Relaxed surfaces of PbSe2 (Pa-3)

Miller indices refer to the conventional cell with roughly a = 7.2 Å. A slab's termination, or an adsorbate's site, needn't be the most stable one. Unless it was free, the lattice is the bulk crystal's, which may come from another functional.

A (210) slab (16 Pb and 32 Se atoms), relaxed in r2SCAN+rVV10 with the first 16 atoms held:
48
Lattice="7.1787 0 0 0 16.0521 0 0 0 26.8791" pbc="T T F"
Se 2.906 1.911 11.414
Se 0.683 9.937 11.414
Pb 0 1.605 12.331
Pb 3.589 9.631 12.331
Se 4.273 1.3 13.248
Se 6.495 9.326 13.248
Se 4.273 5.504 13.631
Se 6.495 13.53 13.631
Pb 0 6.421 13.937
Pb 3.589 14.447 13.937
Se 2.906 7.338 14.242
Se 0.683 15.364 14.242
Se 0.683 3.516 14.625
Se 2.906 11.542 14.625
Pb 3.589 3.21 15.542
Pb 0 11.236 15.542
Se 4.432 2.302 7.545
Se 6.336 10.329 7.545
Pb 0.148 3.209 7.634
Pb 3.441 11.235 7.634
Se 3.045 4.186 7.827
Se 0.544 12.212 7.827
Se 0.744 0.506 8.245
Se 2.846 8.532 8.245
Pb 3.593 0.127 9.242
Pb 7.175 8.153 9.242
Se 4.193 7.806 10.05
Se 6.575 15.832 10.05
Se 6.688 3.886 10.301
Se 4.08 11.912 10.301
Pb 3.679 4.811 10.572
Pb 7.089 12.837 10.572
Se 0.893 5.656 11.053
Se 2.696 13.682 11.053
Se 6.512 3.097 16.535
Se 4.256 11.123 16.535
Se 6.419 7.075 16.706
Se 4.349 15.101 16.706
Pb 3.38 7.971 17.083
Pb 0.209 15.997 17.083
Se 2.979 0.818 17.456
Se 2.735 5.215 17.479
Se 0.61 8.844 17.456
Se 0.854 13.241 17.479
Pb 6.87 5.038 18.634
Pb 3.898 13.064 18.634
Se 4.141 4.738 19.299
Se 6.627 12.764 19.299

A (110) slab (12 Pb and 24 Se atoms), relaxed in r2SCAN+rVV10 with the first 18 atoms held:
36
Lattice="7.1787 0 0 0 10.1522 0 0 0 30.615" pbc="T T F"
Pb 0 0 12.286
Se 4.273 4.11 12.286
Pb 0 5.076 12.286
Se 2.906 6.043 12.286
Se 4.273 0 13.253
Se 0.683 2.538 13.858
Pb 3.589 2.538 14.824
Se 6.495 6.648 14.824
Pb 3.589 7.614 14.824
Se 0.683 8.581 14.824
Se 6.495 2.538 15.791
Se 2.906 5.076 16.396
Pb 0 0 17.362
Se 2.906 0.967 17.362
Pb 0 5.076 17.362
Se 4.273 9.186 17.362
Se 4.273 5.076 18.329
Se 0.683 7.614 18.934
Se 4.194 9.228 7.328
Pb 7.032 0.109 7.449
Se 2.808 0.973 7.402
Se 0.549 7.861 8.767
Pb 3.441 2.625 9.661
Se 0.605 3.429 9.735
Pb 3.513 7.833 9.735
Se 6.384 1.524 9.815
Se 6.398 7.709 10.718
Se 2.998 0.136 11.229
Se 6.407 1.523 19.802
Pb 3.404 2.501 19.869
Se 0.596 3.447 19.881
Pb 3.624 7.706 19.855
Se 6.475 7.855 20.847
Se 2.691 10.131 21.06
Pb 6.854 0.13 22.247
Se 4.108 10.047 22.934
